Relaxed structures from a DFT study of these cases:
- bulk wurtzite AlN; stress-free
- bulk NiAs-type WN; stress-free
- a shorted capacitor of wurtzite AlN (0001) between W-ended WN(0001) electrodes; 8 cation planes thick, NiAs-type WN strained to fit the film, abrupt single-domain model

They can include metastable forms, forms that only their symmetry keeps from distorting, and reference structures, such as a clean host or a free molecule. Many lattices were held, and may come from another functional. Learned potentials proposed many of the starting structures, and made any amorphous part.

A periodic stack of film and electrode (56 Al, 92 N and 45 W atoms), relaxed in r2SCAN+rVV10 with its third lattice vector free:
193
Lattice="-1.5503 8.0558 0 -7.7517 2.6853 0 0.4022 -0.2157 34.6071" pbc="T T T"
Al -4.649 2.654 0.012
Al -1.522 2.708 0.011
Al -6.257 5.38 0.033
Al -3.131 5.389 0.009
Al -4.628 8.008 0.034
Al -7.721 8.106 0.035
N -0.001 0.006 1.852
N -4.645 2.714 1.888
N -1.574 2.685 1.888
N -6.229 5.359 1.934
N -3.084 5.358 1.887
N -4.623 8.046 1.935
N -7.754 8.093 1.935
Al -1.542 0.895 2.502
Al -6.212 3.581 2.502
Al -3.101 3.586 2.516
Al -7.764 6.287 2.491
Al -4.659 6.252 2.491
Al -1.551 6.283 2.502
Al -6.182 8.959 2.492
N -1.539 0.905 4.391
N -6.204 3.575 4.391
N -3.101 3.586 4.396
N -7.76 6.275 4.387
N -4.65 6.262 4.387
N -1.559 6.279 4.391
N -6.194 8.963 4.387
Al 0 0.006 5
Al -4.651 2.69 4.995
Al -1.548 2.692 4.995
Al -6.206 5.374 4.978
Al -3.102 5.377 4.995
Al -7.751 8.067 4.977
Al -4.646 8.058 4.977
N 0 0.006 6.884
N -4.651 2.693 6.881
N -1.552 2.691 6.881
N -6.203 5.376 6.871
N -3.1 5.376 6.881
N -7.752 8.063 6.871
N -4.65 8.061 6.87
Al -1.553 0.9 7.476
Al -6.202 3.588 7.477
Al -3.101 3.586 7.478
Al -7.751 6.273 7.471
Al -4.653 6.271 7.471
Al -1.549 6.271 7.477
Al -6.201 8.956 7.471
N -1.552 0.9 9.364
N -6.201 3.587 9.366
N -3.1 3.586 9.366
N -7.751 6.271 9.362
N -4.652 6.271 9.362
N -1.55 6.271 9.366
N -6.201 8.956 9.361
Al 0 0.006 9.962
Al -4.651 2.691 9.962
Al -1.55 2.69 9.962
Al -6.201 5.377 9.963
Al -3.101 5.376 9.962
Al -7.75 8.061 9.962
Al -4.652 8.061 9.962
N 0 0.006 11.852
N -4.649 2.691 11.852
N -1.55 2.688 11.852
N -6.2 5.376 11.854
N -3.1 5.374 11.852
N -7.749 8.06 11.852
N -4.652 8.062 11.852
Al -1.549 6.271 12.448
Al -1.55 0.898 12.453
Al -6.199 3.584 12.451
Al -3.098 3.584 12.453
Al -7.753 6.27 12.451
Al -4.649 6.272 12.451
Al -6.201 8.958 12.453
N -1.552 0.894 14.346
N -6.196 3.579 14.341
N -3.092 3.583 14.347
N -7.754 6.267 14.34
N -4.645 6.274 14.341
N -1.548 6.27 14.333
N -6.202 8.962 14.346
Al 0.003 -0.001 14.939
Al -4.643 2.697 14.947
Al -1.544 2.679 14.948
Al -6.196 5.374 14.93
Al -3.092 5.377 14.939
Al -7.754 8.059 14.935
Al -4.659 8.063 14.946
N 0.009 -0.003 16.829
N -6.19 5.372 16.799
N -3.09 5.382 16.827
N -7.76 8.05 16.819
N -4.674 8.07 16.844
N -4.63 2.705 16.853
N -1.541 2.663 16.853
Al -1.552 0.863 17.465
Al -6.183 3.599 17.468
Al -3.063 3.602 17.467
Al -7.734 6.242 17.474
Al -4.657 6.278 17.473
Al -1.543 6.265 17.479
Al -6.242 8.968 17.461
W -1.66 2.186 20.042
W -4.265 3.064 20.041
W -2.194 4.849 20.103
W -2.706 7.544 20.117
W -5.283 8.424 20.075
W -7.865 9.323 20.109
W -6.825 3.974 20.164
W -4.782 5.754 20.179
W -7.335 6.631 20.181
N -0.663 0.981 21.536
N -3.216 1.873 21.485
N -5.798 2.755 21.537
N -1.171 3.657 21.536
N -3.733 4.517 21.534
N -1.665 6.341 21.55
N -6.812 8.157 21.548
N -6.325 5.442 21.604
N -4.241 7.246 21.555
W -1.681 2.175 23.059
W -4.25 3.052 23.055
W -6.845 3.958 23.083
W -2.189 4.846 23.067
W -4.754 5.746 23.082
W -7.357 6.66 23.082
W -2.703 7.551 23.07
W -5.27 8.451 23.07
W -7.859 9.336 23.068
N -2.698 3.366 24.538
N -5.277 4.258 24.53
N -7.868 5.157 24.529
N -3.207 6.055 24.537
N -5.794 6.949 24.524
N -8.387 7.845 24.536
N -3.727 8.737 24.543
N -6.315 9.63 24.541
N -8.897 10.523 24.539
W -1.667 2.168 26.029
W -4.252 3.065 26.028
W -6.829 3.958 26.028
W -2.184 4.854 26.032
W -4.764 5.752 26.039
W -7.345 6.643 26.039
W -2.698 7.54 26.028
W -5.29 8.436 26.038
W -7.871 9.328 26.023
N -0.636 0.977 27.526
N -3.227 1.868 27.53
N -5.804 2.764 27.526
N -1.147 3.656 27.53
N -3.738 4.562 27.531
N -6.316 5.455 27.525
N -1.671 6.339 27.528
N -4.261 7.242 27.527
N -6.836 8.126 27.527
W -1.675 2.165 28.995
W -4.246 3.071 28.996
W -6.84 3.966 28.976
W -2.179 4.843 28.999
W -4.763 5.753 29.016
W -7.347 6.637 29.018
W -2.702 7.528 28.978
W -5.29 8.435 29.014
W -7.86 9.328 28.977
N -4.8 1.599 30.536
N -2.695 3.367 30.549
N -5.243 4.304 30.543
N -7.859 5.116 30.535
N -3.171 6.077 30.534
N -8.361 7.796 30.54
N -3.777 8.748 30.539
N -8.895 10.531 30.469
N -5.796 6.95 30.572
W -6.724 3.915 31.893
W -2.711 7.661 31.894
W -7.965 9.269 31.897
W -1.738 2.124 31.986
W -4.256 3.153 31.985
W -2.105 4.817 31.979
W -4.626 5.867 32.015
W -7.32 6.481 32.019
W -5.451 8.496 32.017
N -2.699 3.367 33.799
N -1.152 0.69 33.952
N -5.792 3.367 33.952
N -1.153 6.051 33.953
N -4.31 5.996 34.166
N -7.368 6.138 34.166
N -5.719 8.713 34.167
Al -7.35 2.475 34.547
